Relaxed point defects in Fe2AlNi3 (Cmcm)

Each is one defect in a periodic cell, named by the atoms that it adds and removes. Nearby atoms may have rearranged, and its site needn't be the most stable one. Unless it was free, the lattice is the bulk crystal's, which may come from another functional.

One interstitial H atom (Al6Fe12HNi18, net moment 42.3 μB), relaxed in r2SCAN with the lattice free:
37
Lattice="5.4179 -5.4349 0.0041 5.4207 5.4377 -0.0034 -7.2252 -0.0069 6.9878" pbc="T T T"
Ni 3.618 -1.826 0.049
Ni 7.235 -1.821 0.03
Ni 1.805 -0.009 0
Ni 5.433 3.625 0.017
Fe 3.62 -3.696 1.736
Al 1.809 -1.833 1.744
Al 5.428 -1.831 1.732
Fe 0.011 0.036 1.744
Fe 3.617 0.043 1.735
Fe 7.24 0.061 1.655
Fe 1.819 1.735 1.739
Fe 5.432 1.753 1.723
Al 3.631 3.609 1.722
Ni 3.624 -1.821 3.444
Ni 1.821 3.604 3.429
Ni 1.812 -3.624 3.542
Ni 0.004 -1.825 3.455
Ni -1.789 -0.013 3.491
Ni 1.816 -0.01 3.485
Ni 5.422 -0.007 3.48
Ni 0.008 1.801 3.527
Ni 3.629 1.805 3.516
H 1.818 5.426 3.482
Al 0.002 -3.629 5.249
Fe -1.799 -1.773 5.248
Fe 1.814 -1.755 5.232
Fe 0.016 -0.063 5.236
Fe 3.622 -0.056 5.226
Al -1.795 1.811 5.238
Al 1.823 1.813 5.227
Fe 0.013 3.676 5.235
Fe -3.607 -0.081 5.316
Ni -3.603 1.801 6.941
Ni 0.015 1.805 6.922
Ni -1.801 -3.645 6.954
Ni -1.796 -0.014 6.979
Ni 1.828 -0.011 6.971
